Relaxed surfaces of Ge6Sb3As (Pm)

Miller indices refer to the conventional cell with roughly a = 5.7 Å, b = 4.0 Å, c = 11.9 Å, beta = 103.7°. A slab's termination, or an adsorbate's site, needn't be the most stable one. Unless it was free, the lattice is the bulk crystal's, which may come from another functional.

A (001) slab (1 As, 6 Ge and 3 Sb atoms), relaxed in r2SCAN+rVV10 with the first 2 atoms held:
10
Lattice="4.0157 0 0 0 5.5459 0 0 0 23.0842" pbc="T T F"
Ge 2.008 4.139 11.583
Ge 0 5.515 11.586
Sb 0 0.276 7.16
Sb 2.008 3.835 7.157
Ge 0 1.353 9.581
Ge 2.008 2.758 9.577
Ge 0 1.354 13.598
Ge 2.008 2.768 13.6
As 0 0.284 15.797
Sb 2.008 4.056 15.925
